Relaxed structures from a DFT study of an adlayer of Me-amd on Si-terminated NiSi2(111)

They can include metastable forms and reference structures, such as a clean host or a free molecule. Learned potentials proposed many of the starting structures, and made any amorphous part.

A slab (C12H27N6Ni36Si72), relaxed in rev-vdW-DF2 with the first 54 atoms held:
153
Lattice="11.5344 0 0 -5.7672 9.9891 0 0 0 30" pbc="T T F"
Si 0 2.22 6
Si 3.845 2.22 6
Si 7.69 2.22 6
Si -1.922 5.55 6
Si 1.922 5.55 6
Si 5.767 5.55 6
Si -3.845 8.879 6
Si 0 8.879 6
Si 3.845 8.879 6
Ni 1.922 1.11 6.785
Ni 5.767 1.11 6.785
Ni 9.612 1.11 6.785
Ni 0 4.44 6.785
Ni 3.845 4.44 6.785
Ni 7.69 4.44 6.785
Ni -1.922 7.769 6.785
Ni 1.922 7.769 6.785
Ni 5.767 7.769 6.785
Si 0 0 7.57
Si 3.845 0 7.57
Si 7.69 0 7.57
Si -1.922 3.33 7.57
Si 1.922 3.33 7.57
Si 5.767 3.33 7.57
Si -3.845 6.659 7.57
Si 0 6.659 7.57
Si 3.845 6.659 7.57
Si 1.922 1.11 9.139
Si 5.767 1.11 9.139
Si 9.612 1.11 9.139
Si 0 4.44 9.139
Si 3.845 4.44 9.139
Si 7.69 4.44 9.139
Si -1.922 7.769 9.139
Si 1.922 7.769 9.139
Si 5.767 7.769 9.139
Ni 0 0 9.924
Ni 3.845 0 9.924
Ni 7.69 0 9.924
Ni -1.922 3.33 9.924
Ni 1.922 3.33 9.924
Ni 5.767 3.33 9.924
Ni -3.845 6.659 9.924
Ni 0 6.659 9.924
Ni 3.845 6.659 9.924
Si 0 2.22 10.709
Si 3.845 2.22 10.709
Si 7.69 2.22 10.709
Si -1.922 5.55 10.709
Si 1.922 5.55 10.709
Si 5.767 5.55 10.709
Si -3.845 8.879 10.709
Si 0 8.879 10.709
Si 3.845 8.879 10.709
Si 3.886 0.01 12.286
Si -1.903 3.307 12.285
Si 1.954 3.339 12.279
Si 5.782 3.293 12.279
Si -3.814 6.625 12.285
Si 0.031 6.643 12.283
Si 3.864 6.614 12.285
Si -5.723 9.979 12.281
Si 1.959 9.977 12.281
Ni 0.052 2.221 13.022
Ni -1.889 5.511 13.041
Ni 5.793 5.489 13.033
Ni 3.886 8.838 13.012
Ni -3.79 8.872 13.025
Ni 0.049 8.878 13.027
Ni 3.856 2.223 13.099
Ni 7.697 2.202 13.097
Ni 1.935 5.544 13.11
Si 5.814 7.724 13.75
Si 9.662 1.091 13.765
Si -1.865 7.746 13.762
Si 1.939 1.097 13.88
Si 5.764 1.092 13.911
Si 0.018 4.409 13.915
Si 3.862 4.44 13.928
Si 7.723 4.43 13.901
Si 1.951 7.776 13.886
Si 0.042 2.194 15.434
Si 5.805 5.473 15.445
Si -3.761 8.85 15.403
Si 3.926 8.825 15.388
Si 0.077 8.887 15.446
Si 7.683 2.206 15.492
Si 3.831 2.252 15.519
Si -1.873 5.507 15.46
Si 1.893 5.554 15.533
Ni 9.681 1.038 15.996
Ni -1.802 7.726 16.002
Ni 5.894 7.691 15.985
Ni 1.907 1.046 16.196
Ni 5.73 1.107 16.223
Ni 7.736 4.429 16.229
Ni 1.993 7.835 16.205
Ni -0.029 4.368 16.251
Ni 3.831 4.503 16.258
Si -3.707 6.771 16.91
Si 3.99 6.822 16.94
Si -1.981 9.822 16.942
Si 5.699 9.793 16.921
Si 7.799 0.155 16.965
Si 9.56 3.124 16.971
Si 1.916 3.276 16.97
Si 5.773 3.347 16.989
Si 0.048 6.665 16.954
N -3.494 7.274 18.736
N -2.401 9.408 18.742
N 7.961 0.694 18.786
N 9.304 2.69 18.808
N 4.122 7.317 18.759
N 5.36 9.372 18.754
H 2.726 5.768 18.928
H 0.499 1.257 18.962
H 3.631 1.477 18.987
H -1.188 4.493 19.012
H 6.69 5.7 19.005
H 0.777 9.152 18.961
C -2.812 8.268 19.341
C 8.654 1.67 19.41
C 4.796 8.311 19.373
C 0.192 0.418 19.605
C 3.71 0.564 19.599
C -1.498 3.65 19.649
C 7.451 6.235 19.594
C 3.397 6.339 19.587
C 1.459 9.717 19.615
H 8.189 5.486 19.916
H 4.735 0.516 19.992
H 1.097 0.058 20.118
H -0.573 3.213 20.066
H 4.075 5.611 20.067
H 2.129 8.981 20.09
H 6.631 0.223 20.395
H 3.012 0.667 20.444
H 11.02 0.788 20.361
H 2.779 6.829 20.356
H -2.113 4.038 20.474
H 6.973 6.666 20.485
C -2.467 8.089 20.806
C 8.64 1.662 20.928
C 4.899 8.252 20.885
H -2.244 7.034 21.014
H -1.584 8.682 21.069
H 5.85 8.667 21.236
H 8.547 0.65 21.333
H 7.776 2.244 21.294
H 4.817 7.226 21.254
H 9.542 2.111 21.353
H 4.098 8.84 21.364
H -3.285 8.391 21.482

A slab (C12H27N6Ni36Si72), relaxed in rev-vdW-DF2 with the first 54 atoms held:
153
Lattice="11.5344 0 0 -5.7672 9.9891 0 0 0 30" pbc="T T F"
Si 0 2.22 6
Si 3.845 2.22 6
Si 7.69 2.22 6
Si -1.922 5.55 6
Si 1.922 5.55 6
Si 5.767 5.55 6
Si -3.845 8.879 6
Si 0 8.879 6
Si 3.845 8.879 6
Ni 1.922 1.11 6.785
Ni 5.767 1.11 6.785
Ni 9.612 1.11 6.785
Ni 0 4.44 6.785
Ni 3.845 4.44 6.785
Ni 7.69 4.44 6.785
Ni -1.922 7.769 6.785
Ni 1.922 7.769 6.785
Ni 5.767 7.769 6.785
Si 0 0 7.57
Si 3.845 0 7.57
Si 7.69 0 7.57
Si -1.922 3.33 7.57
Si 1.922 3.33 7.57
Si 5.767 3.33 7.57
Si -3.845 6.659 7.57
Si 0 6.659 7.57
Si 3.845 6.659 7.57
Si 1.922 1.11 9.139
Si 5.767 1.11 9.139
Si 9.612 1.11 9.139
Si 0 4.44 9.139
Si 3.845 4.44 9.139
Si 7.69 4.44 9.139
Si -1.922 7.769 9.139
Si 1.922 7.769 9.139
Si 5.767 7.769 9.139
Ni 0 0 9.924
Ni 3.845 0 9.924
Ni 7.69 0 9.924
Ni -1.922 3.33 9.924
Ni 1.922 3.33 9.924
Ni 5.767 3.33 9.924
Ni -3.845 6.659 9.924
Ni 0 6.659 9.924
Ni 3.845 6.659 9.924
Si 0 2.22 10.709
Si 3.845 2.22 10.709
Si 7.69 2.22 10.709
Si -1.922 5.55 10.709
Si 1.922 5.55 10.709
Si 5.767 5.55 10.709
Si -3.845 8.879 10.709
Si 0 8.879 10.709
Si 3.845 8.879 10.709
Si -1.883 3.332 12.281
Si 1.957 3.331 12.284
Si 5.796 3.304 12.284
Si -3.793 6.631 12.285
Si 3.866 6.625 12.28
Si 0.047 6.667 12.277
Si -5.744 9.96 12.283
Si -1.898 9.964 12.284
Si 1.933 9.952 12.285
Ni 0.037 2.218 13.008
Ni 7.717 2.187 13.023
Ni 5.803 5.519 13.049
Ni -3.813 8.838 13.032
Ni 3.855 8.828 13.033
Ni 3.883 2.201 13.055
Ni 1.945 5.543 13.099
Ni -1.835 5.557 13.066
Ni 0.006 8.872 13.102
Si 9.655 1.078 13.733
Si 1.949 1.079 13.767
Si 7.758 4.423 13.779
Si 5.794 7.742 13.818
Si 5.8 1.099 13.914
Si 0.05 4.406 13.948
Si 3.871 4.424 13.857
Si 1.925 7.763 13.918
Si -1.903 7.759 13.968
Si 0.051 2.18 15.405
Si 7.759 2.18 15.412
Si 5.83 5.497 15.432
Si -3.836 8.826 15.445
Si 3.882 8.799 15.429
Si 3.89 2.21 15.456
Si -1.8 5.543 15.492
Si 1.953 5.564 15.522
Si -0.016 8.888 15.551
Ni 9.695 1.028 15.962
Ni 1.944 1.053 16.007
Ni 7.837 4.382 16.018
Ni 3.898 4.428 16.149
Ni 5.797 7.698 16.102
Ni 5.82 1.174 16.234
Ni 1.91 7.813 16.242
Ni 0.086 4.352 16.299
Ni -1.948 7.773 16.328
Si 9.601 3.122 16.927
Si 3.865 6.646 16.942
Si -5.728 9.947 16.869
Si 3.806 0.132 16.996
Si 7.815 0.124 16.958
Si 2.065 3.14 16.962
Si 5.925 3.46 16.961
Si 7.62 6.457 16.971
Si 0.011 6.617 17.012
N 9.218 2.654 18.73
N 6.927 6.18 18.728
N 8.317 0.439 18.77
N 3.524 0.577 18.82
N 2.49 2.74 18.77
N 6.166 3.909 18.785
H -4.06 8.193 18.841
H 5.988 1.851 19.023
H -2.151 4.715 19.023
H 2.218 4.802 18.975
H 1.568 8.608 19.07
H -1.015 8.898 19.086
C 8.989 1.463 19.329
C 2.868 1.604 19.397
C 6.441 5.098 19.365
C 7.002 7.436 19.483
C -1.977 3.792 19.597
C 2.18 3.906 19.613
C 2.283 9.249 19.605
C 5.966 2.749 19.66
H 5.995 7.813 19.735
C -1.607 9.585 19.71
H 3.19 8.637 19.764
H -0.917 3.8 19.905
H 1.174 3.862 20.063
H 4.989 2.779 20.168
H -2.329 8.969 20.268
H 4.833 0.09 20.432
H 6.762 2.661 20.417
H 2.927 4.031 20.414
H -3.933 7.334 20.403
H 8.922 3.816 20.497
H 1.854 9.53 20.581
C 9.532 1.258 20.726
H 9.942 0.242 20.821
C 6.161 5.253 20.845
C 2.542 1.471 20.87
H 10.335 1.969 20.944
H 5.541 6.145 21.013
H 2.259 0.435 21.099
H 1.708 2.122 21.15
H 5.629 4.396 21.262
H 7.092 5.393 21.419
H 8.756 1.37 21.503
H 3.399 1.722 21.518

A slab (C12H27N6Ni36Si72), relaxed in rev-vdW-DF2 with the first 54 atoms held:
153
Lattice="11.5344 0 0 -5.7672 9.9891 0 0 0 30" pbc="T T F"
Si 0 2.22 6
Si 3.845 2.22 6
Si 7.69 2.22 6
Si -1.922 5.55 6
Si 1.922 5.55 6
Si 5.767 5.55 6
Si -3.845 8.879 6
Si 0 8.879 6
Si 3.845 8.879 6
Ni 1.922 1.11 6.785
Ni 5.767 1.11 6.785
Ni 9.612 1.11 6.785
Ni 0 4.44 6.785
Ni 3.845 4.44 6.785
Ni 7.69 4.44 6.785
Ni -1.922 7.769 6.785
Ni 1.922 7.769 6.785
Ni 5.767 7.769 6.785
Si 0 0 7.57
Si 3.845 0 7.57
Si 7.69 0 7.57
Si -1.922 3.33 7.57
Si 1.922 3.33 7.57
Si 5.767 3.33 7.57
Si -3.845 6.659 7.57
Si 0 6.659 7.57
Si 3.845 6.659 7.57
Si 1.922 1.11 9.139
Si 5.767 1.11 9.139
Si 9.612 1.11 9.139
Si 0 4.44 9.139
Si 3.845 4.44 9.139
Si 7.69 4.44 9.139
Si -1.922 7.769 9.139
Si 1.922 7.769 9.139
Si 5.767 7.769 9.139
Ni 0 0 9.924
Ni 3.845 0 9.924
Ni 7.69 0 9.924
Ni -1.922 3.33 9.924
Ni 1.922 3.33 9.924
Ni 5.767 3.33 9.924
Ni -3.845 6.659 9.924
Ni 0 6.659 9.924
Ni 3.845 6.659 9.924
Si 0 2.22 10.709
Si 3.845 2.22 10.709
Si 7.69 2.22 10.709
Si -1.922 5.55 10.709
Si 1.922 5.55 10.709
Si 5.767 5.55 10.709
Si -3.845 8.879 10.709
Si 0 8.879 10.709
Si 3.845 8.879 10.709
Si 3.872 0.005 12.285
Si 7.714 0.002 12.281
Si 1.963 3.298 12.281
Si 5.787 3.339 12.276
Si 9.622 3.303 12.284
Si -3.806 6.64 12.282
Si 0.039 6.631 12.283
Si 3.897 6.624 12.285
Si -5.735 9.967 12.283
Ni 0.031 2.192 13.05
Ni -1.889 5.51 13.034
Ni 1.978 5.501 13.033
Ni 3.883 8.847 13.024
Ni 0.027 8.879 13.008
Ni 3.891 2.219 13.099
Ni 7.67 2.226 13.065
Ni 5.831 5.545 13.101
Ni -3.818 8.867 13.054
Si 1.947 7.741 13.738
Si 9.613 1.095 13.779
Si 0.043 4.415 13.818
Si -1.884 7.742 13.766
Si 1.965 1.099 13.857
Si 5.79 1.079 13.949
Si 3.915 4.439 13.922
Si 5.803 7.763 13.916
Si 7.743 4.429 13.967
Si 0.043 2.174 15.432
Si -1.826 5.499 15.445
Si 1.992 5.479 15.432
Si 0.052 8.845 15.408
Si 3.879 8.847 15.412
Si 3.915 2.244 15.525
Si 7.67 2.221 15.488
Si -3.786 8.875 15.457
Si 5.888 5.567 15.552
Ni 9.568 1.06 16.017
Ni -1.841 7.716 16.006
Ni 1.944 7.697 15.967
Ni 0.077 4.373 16.101
Ni 1.974 1.105 16.153
Ni 3.965 4.495 16.249
Ni 5.816 7.844 16.238
Ni 5.787 1.031 16.298
Ni 7.821 4.448 16.324
Si 2.005 3.324 16.944
Si 0.061 6.623 16.871
Si 2.039 9.792 16.929
Si -0.057 0.141 16.963
Si -1.754 3.135 16.966
Si 5.862 3.294 17.011
Si -3.703 6.796 16.992
Si 3.824 6.796 16.969
Si -1.961 9.802 16.965
N -1.071 2.869 18.726
N 2.416 9.332 18.733
N -0.299 0.602 18.787
H -1.645 4.874 18.836
N 3.3 7.111 18.78
N -3.442 7.243 18.814
N -2.383 9.394 18.774
H 8.037 1.408 19.01
H 3.713 1.457 18.992
H 5.636 8.533 19.037
H 4.23 5.263 19.074
H 6.795 5.626 19.071
C 2.639 8.143 19.337
C -0.573 1.793 19.362
C -2.774 8.26 19.396
C -1.157 4.127 19.478
C 7.859 0.491 19.594
C 3.721 0.557 19.625
C 3.534 5.922 19.612
H -0.154 4.519 19.72
C 7.428 6.274 19.697
C 5.672 9.435 19.667
H 2.61 5.337 19.77
H 6.802 0.511 19.909
H 4.723 0.481 20.08
H 8.131 5.613 20.229
H -4.879 9.461 20.163
H 2.975 0.697 20.424
H -1.748 4.019 20.402
H 6.791 6.782 20.441
H 4.884 9.358 20.433
H 8.502 0.518 20.488
H 3.971 6.189 20.588
C 2.102 7.949 20.738
C -0.281 1.955 20.84
H 1.655 6.949 20.828
C -2.452 8.119 20.869
H 0.323 2.86 20.999
H 1.329 8.687 20.971
H -2.244 7.07 21.113
H -1.569 8.712 21.132
H 0.274 1.109 21.251
H 10.327 2.077 21.425
H 2.89 8.024 21.507
H -3.281 8.448 21.518

A slab (C16H36N8Ni36Si72), relaxed in rev-vdW-DF2 with the first 54 atoms held:
168
Lattice="11.5344 0 0 -5.7672 9.9891 0 0 0 30" pbc="T T F"
Si 0 2.22 6
Si 3.845 2.22 6
Si 7.69 2.22 6
Si -1.922 5.55 6
Si 1.922 5.55 6
Si 5.767 5.55 6
Si -3.845 8.879 6
Si 0 8.879 6
Si 3.845 8.879 6
Ni 1.922 1.11 6.785
Ni 5.767 1.11 6.785
Ni 9.612 1.11 6.785
Ni 0 4.44 6.785
Ni 3.845 4.44 6.785
Ni 7.69 4.44 6.785
Ni -1.922 7.769 6.785
Ni 1.922 7.769 6.785
Ni 5.767 7.769 6.785
Si 0 0 7.57
Si 3.845 0 7.57
Si 7.69 0 7.57
Si -1.922 3.33 7.57
Si 1.922 3.33 7.57
Si 5.767 3.33 7.57
Si -3.845 6.659 7.57
Si 0 6.659 7.57
Si 3.845 6.659 7.57
Si 1.922 1.11 9.139
Si 5.767 1.11 9.139
Si 9.612 1.11 9.139
Si 0 4.44 9.139
Si 3.845 4.44 9.139
Si 7.69 4.44 9.139
Si -1.922 7.769 9.139
Si 1.922 7.769 9.139
Si 5.767 7.769 9.139
Ni 0 0 9.924
Ni 3.845 0 9.924
Ni 7.69 0 9.924
Ni -1.922 3.33 9.924
Ni 1.922 3.33 9.924
Ni 5.767 3.33 9.924
Ni -3.845 6.659 9.924
Ni 0 6.659 9.924
Ni 3.845 6.659 9.924
Si 0 2.22 10.709
Si 3.845 2.22 10.709
Si 7.69 2.22 10.709
Si -1.922 5.55 10.709
Si 1.922 5.55 10.709
Si 5.767 5.55 10.709
Si -3.845 8.879 10.709
Si 0 8.879 10.709
Si 3.845 8.879 10.709
Si 3.882 0.01 12.287
Si 1.963 3.286 12.287
Si 5.794 3.341 12.28
Si 9.621 3.297 12.289
Si 0.024 6.642 12.288
Si 3.888 6.619 12.286
Si -3.81 6.657 12.284
Si -5.718 9.937 12.29
Si 1.949 9.987 12.289
Ni 0.037 2.159 13.022
Ni -1.912 5.521 13.004
Ni 1.962 5.499 13.024
Ni 3.888 8.829 13.028
Ni 0.025 8.882 13.003
Ni 3.898 2.227 13.095
Ni 7.676 2.225 13.078
Ni 5.821 5.555 13.09
Ni -3.783 8.87 13.095
Si 0.014 4.404 13.743
Si 9.618 1.082 13.762
Si 1.938 7.744 13.759
Si 1.989 1.105 13.915
Si 3.915 4.444 13.91
Si -1.858 7.73 13.857
Si 5.827 7.768 13.933
Si 5.786 1.078 13.96
Si 7.725 4.44 13.956
Si 0.026 2.114 15.397
Si -1.859 5.497 15.42
Si 1.968 5.473 15.399
Si 3.887 8.821 15.414
Si 0.063 8.858 15.417
Si 7.666 2.228 15.516
Si 3.936 2.253 15.54
Si 5.879 5.599 15.547
Si -3.716 8.882 15.521
Ni 9.558 1.029 15.998
Ni 0.015 4.308 15.978
Ni 1.937 7.67 16
Ni -1.755 7.676 16.126
Ni 2.006 1.144 16.23
Ni 3.938 4.532 16.227
Ni 5.791 1.034 16.325
Ni 7.788 4.466 16.311
Ni 5.865 7.871 16.26
Si -1.784 3.142 16.903
Si 1.92 3.45 16.918
Si 0.17 6.421 16.921
Si 2.026 9.781 16.926
Si -0.048 0.181 16.973
Si 5.824 3.328 17.028
Si 3.844 6.854 16.995
Si -3.671 6.804 17.069
Si -1.939 9.793 17.084
N -1.432 2.806 18.748
N 1.818 3.945 18.733
N -0.287 0.712 18.791
H -2.37 4.649 18.822
N 0.555 5.962 18.764
N 3.548 7.362 18.826
N 2.397 9.462 18.761
H 7.497 1.451 18.874
H 3.351 2.559 18.862
N -3.445 7.259 18.939
H -0.259 7.854 18.998
H 6.373 8.847 19.012
N -2.236 9.329 18.957
H 4.736 5.669 19.096
H 4.847 0.942 19.161
H 7.037 5.467 19.151
C -0.865 1.77 19.392
C 1.116 4.902 19.371
C 2.9 8.392 19.409
C 2.602 3.007 19.53
C -2.098 3.849 19.526
C 7.717 0.62 19.562
C -0.086 6.96 19.613
C -2.837 8.287 19.568
C 4.099 6.33 19.703
C -5.481 9.677 19.657
C 4.283 0.26 19.815
C 7.438 6.266 19.794
H 1.987 2.186 19.938
H 8.498 3.489 19.985
H -1.066 6.608 19.97
H 6.796 0.413 20.122
H 3.32 5.697 20.148
H 1.158 0.07 20.212
H 8.484 0.946 20.274
H -1.457 4.282 20.305
H 3.145 3.502 20.353
H 6.604 6.703 20.359
H 5.33 9.271 20.381
H 3.633 0.865 20.468
H 8.131 5.811 20.52
H 4.702 6.76 20.518
H 0.528 7.24 20.481
H -0.764 9.711 20.453
C -0.83 1.773 20.911
C 0.989 4.786 20.881
C 2.758 8.363 20.922
C -2.879 8.267 21.089
H 1.037 3.742 21.202
H 0.047 5.212 21.243
H 10.248 0.863 21.324
H 0.212 1.773 21.27
H 2.628 7.341 21.293
H 1.902 8.957 21.258
H -1.344 2.629 21.35
H 1.798 5.32 21.408
H -3.891 8.031 21.445
H 3.654 8.766 21.425
H -2.212 7.492 21.502
H -2.59 9.221 21.533

A slab (C16H36N8Ni36Si72), relaxed in rev-vdW-DF2 with the first 54 atoms held:
168
Lattice="11.5344 0 0 -5.7672 9.9891 0 0 0 30" pbc="T T F"
Si 0 2.22 6
Si 3.845 2.22 6
Si 7.69 2.22 6
Si -1.922 5.55 6
Si 1.922 5.55 6
Si 5.767 5.55 6
Si -3.845 8.879 6
Si 0 8.879 6
Si 3.845 8.879 6
Ni 1.922 1.11 6.785
Ni 5.767 1.11 6.785
Ni 9.612 1.11 6.785
Ni 0 4.44 6.785
Ni 3.845 4.44 6.785
Ni 7.69 4.44 6.785
Ni -1.922 7.769 6.785
Ni 1.922 7.769 6.785
Ni 5.767 7.769 6.785
Si 0 0 7.57
Si 3.845 0 7.57
Si 7.69 0 7.57
Si -1.922 3.33 7.57
Si 1.922 3.33 7.57
Si 5.767 3.33 7.57
Si -3.845 6.659 7.57
Si 0 6.659 7.57
Si 3.845 6.659 7.57
Si 1.922 1.11 9.139
Si 5.767 1.11 9.139
Si 9.612 1.11 9.139
Si 0 4.44 9.139
Si 3.845 4.44 9.139
Si 7.69 4.44 9.139
Si -1.922 7.769 9.139
Si 1.922 7.769 9.139
Si 5.767 7.769 9.139
Ni 0 0 9.924
Ni 3.845 0 9.924
Ni 7.69 0 9.924
Ni -1.922 3.33 9.924
Ni 1.922 3.33 9.924
Ni 5.767 3.33 9.924
Ni -3.845 6.659 9.924
Ni 0 6.659 9.924
Ni 3.845 6.659 9.924
Si 0 2.22 10.709
Si 3.845 2.22 10.709
Si 7.69 2.22 10.709
Si -1.922 5.55 10.709
Si 1.922 5.55 10.709
Si 5.767 5.55 10.709
Si -3.845 8.879 10.709
Si 0 8.879 10.709
Si 3.845 8.879 10.709
Si 7.726 0.006 12.287
Si -1.874 3.314 12.281
Si 1.933 3.294 12.287
Si 5.81 3.289 12.291
Si -3.818 6.647 12.287
Si 3.86 6.642 12.288
Si 0.016 6.677 12.289
Si -5.73 9.953 12.286
Si -1.888 9.956 12.284
Ni 3.861 2.173 13
Ni 1.919 5.545 13.029
Ni 5.795 5.514 13.019
Ni -1.901 5.553 13.031
Ni 3.86 8.863 13.018
Ni 0.031 2.153 13.074
Ni 7.765 2.224 13.077
Ni -3.791 8.855 13.089
Ni 0.045 8.891 13.094
Si 3.857 4.4 13.734
Si 0.001 4.4 13.767
Si 5.785 7.757 13.786
Si 5.811 1.138 13.861
Si 7.735 4.447 13.883
Si -1.86 7.75 13.937
Si 1.964 7.763 13.899
Si 1.974 1.079 13.955
Si 9.65 1.057 13.962
Si 3.884 2.188 15.416
Si 1.905 5.53 15.415
Si 5.786 5.508 15.398
Si 0.045 2.097 15.517
Si 7.825 2.252 15.503
Si -1.878 5.547 15.457
Si -3.751 8.838 15.515
Si 3.888 8.826 15.454
Si 0.087 8.93 15.512
Ni -0.023 4.333 16.003
Ni 3.801 4.403 15.964
Ni 5.797 7.699 16.024
Ni 5.865 1.262 16.119
Ni 7.728 4.521 16.206
Ni 1.976 7.725 16.213
Ni 2.041 1.039 16.296
Ni 9.681 0.986 16.325
Ni -1.779 7.755 16.26
Si 1.905 3.395 16.87
Si 5.701 3.539 16.948
Si 3.952 6.51 16.897
Si -1.897 3.304 16.97
Si 0.145 6.438 16.991
Si -3.848 6.793 16.995
Si 1.837 9.976 17.034
Si 4.139 0.026 17.053
Si -5.622 9.771 17.056
N 1.754 3.855 18.693
N 4.182 6.136 18.738
N 5.536 4.172 18.773
N 0.432 5.84 18.799
N -4.135 7.19 18.847
N 7.109 0.088 18.893
H 3.354 2.534 18.863
H 3.093 7.898 18.873
N -5.338 9.268 18.908
N -1.042 9.923 18.9
H 9.075 0.709 19.019
H 6.989 2.707 18.978
H -2.886 5.519 19.007
H -0.66 7.572 19.123
H -3.096 9.902 19.118
H -0.276 1.224 19.197
C 0.962 4.727 19.345
C 4.782 5.109 19.375
C 2.498 2.862 19.473
C 6.731 8.17 19.489
C 0.154 9.978 19.517
C 6.241 3.205 19.612
C 3.473 7.121 19.553
C 8.268 0.436 19.714
H 1.895 1.974 19.687
C -3.482 6.167 19.669
C -0.136 6.817 19.724
C -0.007 0.348 19.81
C -2.213 9.769 19.755
H 5.558 2.434 20.004
H 2.599 6.69 20.068
H 7.329 5.522 20.187
H -2.257 8.762 20.204
H 0.66 7.313 20.309
H 4.131 7.583 20.304
H 2.844 9.582 20.336
H 10.648 0.074 20.411
H 8.079 1.302 20.371
H 2.878 3.276 20.416
H -0.857 6.385 20.431
H -2.816 6.616 20.421
H 0.791 0.64 20.514
H 6.774 3.672 20.456
H 3.516 0.527 20.566
C 0.588 4.419 20.782
H -0.507 4.477 20.883
C 4.597 5.038 20.88
C 6.655 8.107 21.005
C 0.161 9.901 21.035
H 0.89 3.41 21.076
H 3.568 5.298 21.16
H 4.813 4.041 21.275
H 5.252 5.753 21.402
H 6.815 7.099 21.392
H 5.686 8.463 21.373
H -0.593 9.193 21.398
H 1.133 9.574 21.417
H 5.704 0.889 21.497
H 1.018 5.134 21.503
H -4.112 8.756 21.463

A slab (C16H36N8Ni36Si72), relaxed in rev-vdW-DF2 with the first 54 atoms held:
168
Lattice="11.5344 0 0 -5.7672 9.9891 0 0 0 30" pbc="T T F"
Si 0 2.22 6
Si 3.845 2.22 6
Si 7.69 2.22 6
Si -1.922 5.55 6
Si 1.922 5.55 6
Si 5.767 5.55 6
Si -3.845 8.879 6
Si 0 8.879 6
Si 3.845 8.879 6
Ni 1.922 1.11 6.785
Ni 5.767 1.11 6.785
Ni 9.612 1.11 6.785
Ni 0 4.44 6.785
Ni 3.845 4.44 6.785
Ni 7.69 4.44 6.785
Ni -1.922 7.769 6.785
Ni 1.922 7.769 6.785
Ni 5.767 7.769 6.785
Si 0 0 7.57
Si 3.845 0 7.57
Si 7.69 0 7.57
Si -1.922 3.33 7.57
Si 1.922 3.33 7.57
Si 5.767 3.33 7.57
Si -3.845 6.659 7.57
Si 0 6.659 7.57
Si 3.845 6.659 7.57
Si 1.922 1.11 9.139
Si 5.767 1.11 9.139
Si 9.612 1.11 9.139
Si 0 4.44 9.139
Si 3.845 4.44 9.139
Si 7.69 4.44 9.139
Si -1.922 7.769 9.139
Si 1.922 7.769 9.139
Si 5.767 7.769 9.139
Ni 0 0 9.924
Ni 3.845 0 9.924
Ni 7.69 0 9.924
Ni -1.922 3.33 9.924
Ni 1.922 3.33 9.924
Ni 5.767 3.33 9.924
Ni -3.845 6.659 9.924
Ni 0 6.659 9.924
Ni 3.845 6.659 9.924
Si 0 2.22 10.709
Si 3.845 2.22 10.709
Si 7.69 2.22 10.709
Si -1.922 5.55 10.709
Si 1.922 5.55 10.709
Si 5.767 5.55 10.709
Si -3.845 8.879 10.709
Si 0 8.879 10.709
Si 3.845 8.879 10.709
Si 3.898 0.013 12.288
Si -1.907 3.305 12.29
Si 1.954 3.321 12.283
Si 5.786 3.305 12.279
Si -3.815 6.649 12.287
Si 0.02 6.648 12.289
Si 3.855 6.61 12.289
Si -5.711 9.954 12.288
Si 1.955 9.977 12.287
Ni 0.052 2.188 12.992
Ni -1.909 5.527 13.009
Ni 5.79 5.508 13.028
Ni 3.882 8.824 13.022
Ni 0.048 8.878 13.031
Ni 3.869 2.232 13.094
Ni 7.689 2.205 13.104
Ni 1.924 5.528 13.091
Ni -3.76 8.883 13.075
Si 9.657 1.085 13.744
Si -0.01 4.392 13.847
Si 5.826 7.735 13.77
Si 1.96 1.119 13.936
Si 5.753 1.085 13.94
Si 3.869 4.447 13.922
Si 7.71 4.443 13.895
Si -1.839 7.732 13.869
Si 1.94 7.76 13.897
Si 0.02 2.139 15.401
Si -1.909 5.502 15.422
Si 5.808 5.523 15.448
Si 3.925 8.802 15.4
Si 7.661 2.207 15.499
Si 3.852 2.267 15.534
Si 1.888 5.524 15.498
Si -3.69 8.872 15.476
Si 0.08 8.882 15.469
Ni 9.647 1.013 15.972
Ni 5.937 7.743 16.01
Ni -0.093 4.307 16.112
Ni -1.737 7.684 16.15
Ni 7.704 4.446 16.219
Ni 3.845 4.537 16.242
Ni 1.991 7.767 16.215
Ni 1.944 1.111 16.267
Ni 5.724 1.095 16.272
Si 7.78 0.08 16.924
Si 5.734 9.869 16.884
Si 9.513 3.092 16.964
Si 1.84 3.441 16.995
Si 5.751 3.363 16.997
Si 0.131 6.451 17.034
Si -3.69 6.769 16.976
Si 4.037 6.883 17.004
Si -1.995 9.804 17.097
N 5.381 9.618 18.715
N 7.963 0.476 18.755
H 0.3 1.597 18.791
N 8.998 2.632 18.779
N 1.777 3.983 18.822
N -3.683 7.271 18.832
N 4.258 7.512 18.829
H 3.372 2.66 18.916
H 6.702 5.521 18.9
N 0.397 5.919 18.9
H 1.395 8.558 18.857
N -2.426 9.312 18.947
H -1.814 4.566 19.002
H 3.237 5.733 19.055
H -0.728 7.639 19.148
H 4.636 0.927 19.28
C 8.436 1.57 19.383
C 4.852 8.58 19.394
C 0.118 0.766 19.488
C 1.021 4.883 19.484
C -3.084 8.272 19.509
C 2.691 3.166 19.614
C -2.053 3.704 19.642
C 7.137 6.247 19.605
C 1.644 9.372 19.555
C 3.678 6.498 19.705
C -0.366 6.808 19.768
C 4.028 0.226 19.873
H 1.078 0.532 19.978
H 0.736 9.673 20.09
H 2.167 2.396 20.202
H -1.132 3.408 20.174
H -1.251 6.31 20.202
H 6.326 6.679 20.202
H -0.6 1.101 20.251
H 3.306 3.773 20.3
H 7.807 5.693 20.279
H 4.428 5.988 20.338
H 2.366 8.97 20.28
H 8.737 4.018 20.386
H 2.886 6.912 20.352
H 3.327 0.807 20.492
H 0.244 7.216 20.594
H -1.069 9.676 20.56
C 8.254 1.663 20.887
C 4.909 8.671 20.909
C 0.931 4.74 20.992
C -3.101 8.237 21.029
H 7.474 2.412 21.109
H 5.893 9.02 21.243
H 7.938 0.721 21.338
H 1.05 3.696 21.301
H 4.175 9.401 21.286
H 9.171 1.994 21.394
H -0.029 5.098 21.38
H -3.753 7.462 21.433
H 4.702 7.716 21.399
H -2.088 8.06 21.425
H -3.425 9.203 21.443
H 1.723 5.323 21.494
